Relaxed structures: amorphous Sn15Se85

A learned potential made each cell by melting and quenching, and DFT then relaxed it at 0 K.

A cell of the glass, with its volume free (85 Se and 15 Sn atoms), relaxed in r2SCAN+rVV10:
100
Lattice="14.6125 0 0 0 14.6125 0 0 0 14.6125" pbc="T T T"
Se 14.332 5.826 0.005
Se 6.215 7.783 0.039
Se 9.393 10.223 0.046
Se 1.971 13.946 0.409
Se 12.834 2.352 0.533
Se 9.287 2.939 0.571
Se 4.666 12.312 0.843
Se 3.593 5.223 1.005
Sn 13.243 10.304 0.989
Sn 1.684 6.945 1.213
Sn 6.916 1.264 1.42
Se 1.129 10.611 1.61
Se 8.816 5.072 1.687
Se 10.917 1.928 1.893
Sn 13.968 4.194 1.919
Se 12.433 8.038 1.963
Se 6.548 11.529 2.069
Se 13.148 14.009 2.147
Se 11.858 12.026 2.322
Se 4.481 0.999 2.478
Se 1.53 3.162 2.919
Se 4.789 8.19 3.182
Se 8.335 1.392 3.619
Se 0.746 7.187 3.574
Se 8.192 8.481 3.561
Se 9.639 10.335 3.619
Se 12.463 4.858 3.879
Sn 5.035 10.667 3.943
Se 0.044 14.121 3.891
Se 8.98 4.81 3.953
Se 8.433 13.652 4.091
Se 3.119 12.418 4.16
Sn 11.788 9.032 4.251
Se 4.411 14.346 4.468
Se 6.682 4.601 4.66
Sn 2.994 7.269 4.738
Se 13.008 2.724 4.945
Se 13.595 10.634 5.132
Se 1.482 3.805 5.191
Se 3.538 4.889 5.579
Se 13.162 14.522 5.717
Se 10.955 7.359 6.022
Sn 7.607 8.925 6.024
Se 6.472 11.208 5.995
Se 10.974 3.085 6.225
Se 9.284 13.874 6.204
Se 6.869 2.838 6.26
Se 2.849 9.188 6.398
Sn 0.326 9.214 6.783
Se 14.359 6.76 7.106
Se 9.875 9.07 7.241
Se 14.424 13.316 7.352
Se 3.165 0.61 7.545
Se 7.262 14.283 7.475
Se 6.004 7.684 7.59
Se 10.929 1.483 7.888
Se 5.743 3.66 8.154
Se 3.743 11.489 8.447
Se 0.971 0.32 8.525
Se 14.292 3.796 8.533
Sn 5.686 9.88 8.98
Se 0.178 10.324 9.095
Se 3.168 6.429 9.219
Sn 12.992 7.174 9.248
Se 8.076 10.945 9.164
Se 12.514 9.718 9.321
Se 10.789 5.827 9.536
Se 7.827 13.279 9.474
Se 4.255 0.685 9.615
Sn 12.433 2.487 9.726
Se 7.178 4.551 9.788
Se 11.992 13.084 10.054
Sn 3.679 12.944 10.554
Se 3.227 4.536 10.656
Se 2.977 8.238 10.671
Sn 0.677 4.591 10.757
Se 13.218 0.333 10.937
Se 7.872 2.722 11.098
Se 11.36 4.317 11.235
Se 5.209 8.74 11.24
Se 14.431 6.91 11.339
Se 1.553 12.031 11.735
Se 5.761 12.548 11.973
Se 2.208 1.684 12.143
Sn 11.389 11.989 12.337
Se 6.024 2.022 12.37
Se 0.026 2.715 12.407
Se 9.092 10.823 12.419
Se 13.114 10.189 13.045
Se 9.26 0.211 13.168
Se 8.02 7.169 13.2
Se 0.585 13.559 13.261
Se 4.854 11.019 13.521
Se 4.474 6.474 13.795
Se 11.294 13.986 13.963
Se 3.051 1.452 14.244
Se 6.047 3.2 14.408
Se 9.764 7.854 14.569
Se 2.062 9.19 14.605
Se 7.669 13.855 14.592

A cell of the glass, with its volume free (85 Se and 15 Sn atoms), relaxed in r2SCAN+rVV10:
100
Lattice="14.4775 0 0 0 14.4775 0 0 0 14.4775" pbc="T T T"
Se 0.03 0.668 0.139
Se 8.569 4.474 0.321
Sn 5.203 11.13 0.538
Se 12.325 4.016 0.578
Se 4.158 0.92 0.68
Se 10.439 0.14 1.011
Se 7.051 12.858 1.042
Se 6.783 3.151 1.266
Se 5.63 6.74 1.699
Se 2.372 6.752 1.668
Sn 12.833 14.017 1.726
Se 13.023 11.459 1.883
Se 0.905 11.24 2.067
Se 10.668 6.926 2.186
Se 7.824 7.532 2.343
Se 3.849 10.148 2.486
Se 5.735 4.686 2.762
Se 1.052 5.174 2.752
Se 4.431 1.252 2.963
Se 12.565 6.226 3.257
Se 7.654 9.659 3.268
Se 10.775 3.331 3.513
Se 8.111 0.331 3.737
Se 2.282 1.721 3.803
Se 13.195 0.721 3.953
Se 4.518 11.883 3.952
Se 13.781 8.164 4.053
Se 2.357 3.984 4.342
Se 8.774 4.255 4.308
Sn 10.595 0.932 4.539
Se 12.107 9.661 4.588
Se 4.131 7.682 4.971
Se 11.001 12.822 5.024
Se 0.759 12.13 5.426
Se 7.338 13.556 5.508
Se 6.167 6.681 5.729
Sn 7.481 8.988 5.746
Se 1.634 10.008 5.673
Se 6.058 2.933 5.998
Se 9.168 12.032 6.23
Se 3.799 13.809 6.381
Se 13.298 3.157 6.515
Se 2.538 6.877 6.502
Sn 3.981 11.179 6.486
Sn 9.687 4.044 6.688
Se 9.57 7.743 6.657
Se 12.034 5.107 6.828
Se 11.339 9.29 6.797
Se 9.996 1.493 7.068
Se 13.898 11.882 7.408
Se 4.478 3.721 7.491
Se 6.343 10.48 7.459
Se 12.593 13.781 7.537
Sn 7.168 1.064 7.598
Se 4.799 14.409 8.392
Se 3.343 7.671 8.52
Sn 5.442 5.986 8.642
Se 8.186 4.744 8.719
Se 2.558 10.899 8.832
Sn 13.447 2.749 9.049
Se 13.607 0.242 9.55
Se 7.782 13.764 9.628
Se 7.688 2.656 9.658
Se 7.045 7.852 9.808
Se 0.826 4.272 9.851
Se 2.205 12.956 9.863
Se 9.321 10.698 10.188
Se 11.336 3.289 10.428
Se 0.02 8.039 10.536
Se 12.294 8.836 10.513
Se 9.832 14.382 10.464
Se 5.44 10.847 10.6
Se 11.404 5.63 10.721
Se 10.963 12.21 10.664
Se 3.154 1.835 10.78
Se 4.717 4.741 10.887
Sn 13.859 5.705 11.485
Sn 4.223 12.87 11.487
Se 7.678 6.477 11.588
Se 5.061 0.839 11.656
Sn 7.516 11.019 12.129
Se 14.354 11.707 12.54
Se 5.568 6.117 12.571
Se 13.149 0.698 12.692
Se 2.154 2.745 12.83
Sn 12.532 9.965 12.844
Se 8.949 3.093 12.964
Se 7.408 13.374 13.254
Se 9.583 8.347 13.404
Se 3.148 8.741 13.443
Se 14.217 4.349 13.733
Se 2.444 6.533 13.707
Sn 11.191 1.993 13.831
Se 3.236 12.286 13.818
Se 6.683 9.366 13.925
Se 4.023 3.09 14.144
Se 10.356 10.501 14.083
Se 10.925 6.624 14.248
Sn 1.072 10.132 14.196
Se 13.73 8.297 14.353

A cell of the glass, with its volume free (85 Se and 15 Sn atoms), relaxed in r2SCAN+rVV10:
100
Lattice="14.7385 0 0 0 14.7385 0 0 0 14.7385" pbc="T T T"
Se 12.78 4.427 0.002
Se 0.139 8.972 0.053
Se 2.887 12.005 0.455
Sn 2.452 3.738 0.932
Sn 9.324 9.499 0.87
Se 8.128 13.947 0.931
Se 14.439 1.5 1.125
Se 8.507 4.95 1.241
Se 4.982 3.609 1.352
Se 11.192 11.137 1.528
Sn 6.764 6.764 1.725
Se 12.163 7.412 1.72
Sn 1.625 10.196 1.732
Se 8.108 1.396 1.927
Se 11.952 5.095 2.101
Se 3.226 8.341 2.518
Se 8.024 12.462 2.674
Se 7.869 8.77 2.868
Se 5.054 5.314 3.027
Se 0.137 0.476 3.161
Se 1.227 4.048 3.186
Se 14.602 10.938 3.43
Se 10.198 11.941 3.498
Se 6.586 1.219 3.669
Se 10.548 1.422 4.033
Se 1.905 1.954 3.951
Se 3.04 13.584 3.991
Se 2.264 7.583 4.545
Se 8.241 4.873 4.623
Se 4.958 12.331 4.556
Se 11.292 8.697 4.705
Se 13.631 8.041 4.957
Sn 1.267 12.17 5.184
Sn 8.471 0.632 5.334
Se 5.835 7.377 5.317
Se 10.168 5.466 5.81
Se 11.948 1.537 5.952
Se 3.852 8.416 6.046
Se 8.454 12.903 6.118
Se 14.227 13.775 6.123
Se 4.907 3.042 6.212
Se 2.881 4.248 6.512
Se 13.389 4.557 6.496
Sn 6.415 5.143 6.491
Se 13.784 6.916 6.926
Se 10.878 9.37 6.867
Se 1.004 0.539 7.095
Se 12.301 11.288 7.068
Sn 4.597 12.118 7.075
Sn 10.501 3.305 7.168
Se 8.167 2.13 7.364
Se 2.223 11.168 7.359
Se 6.445 10.417 7.587
Sn 10.315 12.682 7.88
Se 3.666 5.648 8.196
Se 4.774 14.416 8.184
Se 0.033 3.877 8.277
Se 7.592 5.142 8.799
Se 8.704 7.243 8.929
Se 11.014 0.105 9.041
Se 5.385 8.788 8.958
Se 0.727 0.071 9.371
Se 10.738 3.655 9.701
Se 9.388 11.165 9.727
Se 4.319 3.951 9.8
Sn 3.075 13.971 10.041
Sn 13.134 4.295 10.207
Se 7.601 12.639 10.193
Se 0.748 7.163 10.642
Se 12.848 12.39 10.816
Sn 9.212 14.527 10.85
Se 2.082 10.089 10.898
Se 1.527 3.149 11.045
Se 7.812 1.91 11.137
Se 13.216 6.726 11.1
Se 8.295 7.852 11.083
Se 6.178 9.164 11.057
Se 3.741 11.723 11.158
Se 4.626 5.479 11.538
Se 3.683 0.884 11.93
Se 14.13 2.947 12.149
Sn 2.086 5.445 12.089
Se 13.733 14.046 12.128
Se 12.728 10.478 12.191
Se 9.653 5.067 12.524
Se 5.436 14.273 12.839
Sn 0.449 10.578 12.857
Se 10.19 13.37 12.94
Se 6.917 1.308 13.228
Se 11.052 3.41 13.481
Se 7.944 10.504 13.625
Se 11.906 14.668 13.691
Se 7.746 4.551 13.796
Se 1.05 12.865 13.845
Se 5.94 7.345 14.064
Se 4.486 9.145 14.38
Se 1.62 5.879 14.536
Se 10.83 7.714 14.534
Se 1.702 1.488 14.625
Se 5.954 11.107 14.607

A cell of the glass, with its volume free (85 Se and 15 Sn atoms), relaxed in r2SCAN+rVV10:
100
Lattice="14.6914 0 0 0 14.6914 0 0 0 14.6914" pbc="T T T"
Se 9.378 3.48 0.062
Se 12.346 9.993 0.211
Se 3.008 11.01 0.338
Se 7.915 8.019 0.387
Se 8.277 13.663 0.465
Se 1.367 13.87 0.939
Se 1.168 9.778 0.967
Se 1.498 3.206 1.396
Sn 7.457 2.523 1.491
Se 5.369 4.058 1.544
Sn 7.148 10.228 1.51
Sn 3.77 2.108 1.725
Se 11.775 5.971 1.696
Se 7.608 6.699 2.328
Se 7.634 0.093 2.404
Se 0.474 6.524 2.517
Se 12.417 12.705 2.498
Se 2.751 5.977 2.84
Se 10.649 9.598 2.752
Se 5.191 9.405 2.968
Sn 14.504 14.132 2.981
Se 11.274 1.28 3.223
Sn 9.997 7.102 3.176
Se 8.872 11.02 3.281
Se 13.561 1.8 3.541
Se 8.564 3.684 3.618
Se 4.357 11.45 3.841
Se 4.175 0.789 3.874
Se 11.186 13.835 4.152
Se 14.187 5.305 4.269
Se 13.424 9.458 4.333
Se 3.782 7.161 4.575
Se 1.06 9.05 4.751
Se 1.005 13.148 5.005
Se 9.062 2.103 5.286
Se 3.717 2.501 5.42
Sn 12.913 7.208 5.44
Se 1.38 2.702 5.456
Se 10.514 6.276 5.535
Se 7.78 9.056 5.553
Se 6.965 5.65 5.678
Se 4.311 10.924 6.099
Se 7.075 1.745 6.508
Se 3.009 5.909 6.483
Sn 0.808 0.458 6.588
Se 9.849 9.326 6.672
Se 6.43 7.648 6.876
Se 9.936 11.733 6.871
Se 6.375 11.639 7.003
Se 12.909 3.063 7.305
Sn 0.928 8.879 7.295
Se 12.22 11.781 7.321
Se 4.526 0.197 7.513
Se 13.108 0.724 7.54
Sn 6.897 4.03 7.658
Se 13.5 7.589 7.896
Se 1.12 11.297 8.101
Se 2.946 7.526 8.168
Se 2.384 0.14 8.577
Se 5.776 13.244 8.639
Se 4.542 4.098 8.727
Se 8.974 4.132 9.145
Se 9.562 6.498 9.127
Se 13.196 4.05 9.383
Se 0.759 4.816 9.526
Se 12.246 12.132 9.642
Se 9.18 0.254 9.71
Se 5.725 8.989 10.128
Se 4.998 2.351 10.258
Se 9.146 10.488 10.51
Sn 0.543 10.732 10.496
Se 10.778 1.692 10.663
Se 11.183 6.643 10.711
Se 12.781 10.09 10.726
Se 12.745 0.503 11.045
Se 1.917 8.692 11.222
Se 3.54 12.528 11.183
Se 7.678 8.911 11.458
Se 8.161 13.941 11.562
Sn 4.033 10.046 11.714
Sn 1.137 3.974 11.919
Se 1.317 12.681 11.956
Se 1.474 1.458 12.137
Se 9.551 12.132 12.122
Sn 5.11 3.663 12.447
Se 8.602 3.552 12.548
Se 7.041 5.328 12.523
Se 9.955 7.161 12.759
Se 3.133 5.2 12.974
Se 14.124 6.955 13.145
Se 13.68 4.548 13.211
Se 12.479 14.246 13.175
Se 6.17 1.5 13.6
Se 14.382 10.029 13.749
Se 4.566 9.433 14.164
Sn 11.929 7.505 14.353
Sn 0.619 1.382 14.545
Se 4.314 0.402 14.571
Se 12.756 1.397 14.596
Se 6.517 12.18 14.654

A cell of the glass, with its volume free (85 Se and 15 Sn atoms), relaxed in r2SCAN+rVV10:
100
Lattice="14.6705 0 0 0 14.6705 0 0 0 14.6705" pbc="T T T"
Sn 0.67 2.568 0.075
Se 2.468 6.257 0.379
Se 6.091 3.695 0.574
Se 0.661 9.636 0.651
Se 6.779 14.222 0.7
Se 4.412 7.491 0.884
Se 10.488 14.188 0.996
Se 13.537 1.168 1.215
Se 2.948 2.034 1.177
Se 4.6 11.55 1.223
Se 8.55 12.815 1.224
Se 12.773 7.19 1.397
Se 11.929 12.35 1.432
Se 10.064 2.928 1.695
Sn 3.049 9.526 1.698
Se 6.445 10.142 1.657
Se 8.48 6.971 1.885
Sn 8.042 4.432 2.106
Se 0.056 4.503 2.128
Se 1.464 12.95 2.271
Se 14.211 10.489 2.491
Se 1.995 5.72 2.721
Se 6.506 0.675 2.787
Se 12.456 8.769 3.023
Sn 0.398 0.452 3.121
Se 11.505 4.17 3.102
Se 2.345 2.085 3.441
Se 4.995 4.313 3.82
Se 6.581 9.853 4.011
Se 2.933 9.544 4.244
Se 6.365 13.486 4.221
Se 8.9 10.117 4.31
Sn 2.547 12.081 4.441
Se 7.234 3.872 4.487
Se 4.783 6.521 4.505
Se 10.266 13.662 4.766
Se 13.819 6.336 5.021
Se 13.534 0.4 5.144
Se 9.696 6.773 5.091
Se 10.44 4.515 5.167
Se 13.498 12.706 5.24
Se 9.193 0.944 5.263
Se 4.375 13.62 5.42
Se 9.236 11.794 5.912
Se 13.928 4.363 6.336
Sn 11.882 7.451 6.321
Se 0.844 12.316 6.375
Se 3.033 3.342 6.627
Se 12.904 9.773 6.676
Sn 4.52 6.486 7.099
Se 5.801 8.697 7.138
Se 10.491 1.81 7.164
Se 6.387 0.936 7.596
Se 8.98 3.461 7.888
Sn 1.296 4.774 7.859
Se 2.183 7.135 7.936
Se 9.414 8.799 8.226
Sn 4.789 2.744 8.417
Se 11.941 5.965 8.417
Se 3.314 12.567 8.421
Sn 11.275 10.61 8.499
Se 6.869 11.994 8.584
Se 13.43 13.971 8.591
Se 5.96 5.027 8.655
Se 10.128 12.844 8.93
Se 0.749 0.297 9.304
Sn 5.318 14 9.328
Sn 5.679 9.907 9.379
Se 12.411 2.581 9.691
Se 10.276 7.168 9.662
Sn 11.543 0.085 10.193
Se 1.823 13.066 10.157
Se 3.739 1.492 10.306
Se 0.764 4.124 10.324
Sn 9 3.039 10.449
Se 3.299 10.021 10.401
Se 12.395 10.633 10.847
Se 9.085 0.584 11.011
Se 7.213 8.908 11.212
Se 14.039 9.028 11.218
Se 11.297 3.908 11.277
Se 2.789 4.773 11.293
Se 6.931 3.955 11.657
Se 5.578 13.895 11.909
Se 12.889 7.123 11.975
Se 2.003 6.893 12.179
Se 3.604 8.588 12.272
Se 1.119 1.534 12.401
Se 7.281 12.416 12.446
Se 14.058 12.978 12.661
Se 12.341 14.494 12.708
Se 6.306 10.306 12.878
Se 9.597 5.9 13.266
Se 1.369 14.142 13.376
Se 7.06 2.445 13.527
Sn 11.314 7.694 13.983
Se 11.784 11.152 14.088
Se 9.859 9.76 14.223
Se 7.823 7.046 14.288
Se 14.335 4.965 14.461

A cell of the glass, with its volume free (85 Se and 15 Sn atoms), relaxed in r2SCAN+rVV10:
100
Lattice="14.6743 0 0 0 14.6743 0 0 0 14.6743" pbc="T T T"
Se 2.917 12.823 0.253
Se 13.362 5.836 0.519
Se 5.976 14.224 0.687
Sn 8.526 14.576 0.654
Se 3.644 3.61 1.065
Se 11.979 0.559 1.161
Se 5.695 11.919 1.159
Se 9.521 12.324 1.407
Se 1.53 2.686 1.544
Se 6.69 2.769 1.498
Se 2.718 6.64 1.521
Sn 0.708 5.089 1.907
Se 8.64 6.846 1.875
Se 1.507 8.626 1.982
Se 8.86 2.047 2.086
Se 8.499 9.171 2.358
Se 13.648 11.163 2.633
Se 13.12 1.308 3.069
Se 3.365 0.02 3.447
Se 6.377 11.528 3.367
Se 0.759 12.533 3.372
Sn 5.286 1.814 3.473
Se 12.298 8.125 3.465
Se 12.227 3.399 3.629
Se 5.356 7.073 3.78
Se 11.757 11.986 3.786
Sn 0.133 7.968 4.064
Se 0.458 5.466 4.429
Se 4.307 3.882 4.582
Se 9.028 9.275 4.659
Sn 5.134 13.336 4.723
Se 8.142 3.906 4.837
Se 11.384 6.45 4.839
Se 6.84 0.557 5.03
Sn 10.434 2.811 5.394
Se 3.712 7.648 5.403
Se 0.847 1.313 5.493
Sn 7.224 7.588 5.454
Se 10.504 0.264 5.582
Sn 0.709 11.7 5.83
Se 11.988 11.074 5.916
Se 0.794 9.177 6.229
Sn 2.841 2.722 6.312
Se 8.046 11.921 6.503
Se 7.873 5.39 6.638
Se 4.43 11.808 6.681
Se 13.961 2.294 6.945
Se 11.306 7.36 6.958
Se 13.345 12.701 6.997
Se 3.823 6.214 7.28
Se 2.426 12.747 7.43
Se 1.962 4.788 7.579
Se 6.412 8.761 7.611
Se 11.08 3.632 7.737
Se 13.402 6.516 7.789
Se 8.432 9.943 7.752
Se 4.022 1.084 7.898
Sn 9.557 0.197 7.951
Se 7.294 13.643 7.956
Se 6.05 2.26 8.161
Se 14.389 0.852 8.841
Se 9.231 2.615 8.776
Se 3.296 9.386 9.425
Se 13.46 9.843 9.426
Se 11.127 13.547 9.485
Se 13.211 7.531 9.878
Se 12.468 0.737 10.111
Se 5.906 3.353 10.242
Sn 1.091 10.181 10.467
Se 3.267 7.353 10.636
Se 6.271 11.008 10.559
Se 8.548 11.883 10.648
Se 0.861 12.702 10.718
Se 10.282 5.736 10.825
Se 9.922 9.986 10.768
Se 12.364 4.628 10.877
Se 4.774 12.55 11.379
Se 7.714 0.232 11.541
Se 5.801 1.542 11.769
Se 0.422 3.248 11.977
Se 9.02 4.174 12.025
Se 7.871 7.806 12.393
Se 1.129 8.758 12.631
Se 1.952 4.886 12.676
Se 4.195 7.635 12.819
Se 6.099 6.274 12.876
Sn 14.416 12.51 12.997
Se 9.346 0.907 13.073
Sn 10.757 10.675 13.093
Se 11.908 12.952 13.065
Se 3.545 11.443 13.161
Se 3.76 3.593 13.349
Sn 12.919 4.063 13.367
Se 14.53 10.178 14.048
Se 13.224 1.57 14.106
Se 10.078 4.527 14.113
Se 11.771 8.551 14.108
Sn 9.603 7.152 14.199
Se 8.521 11.204 14.261
Se 1.084 14.246 14.297
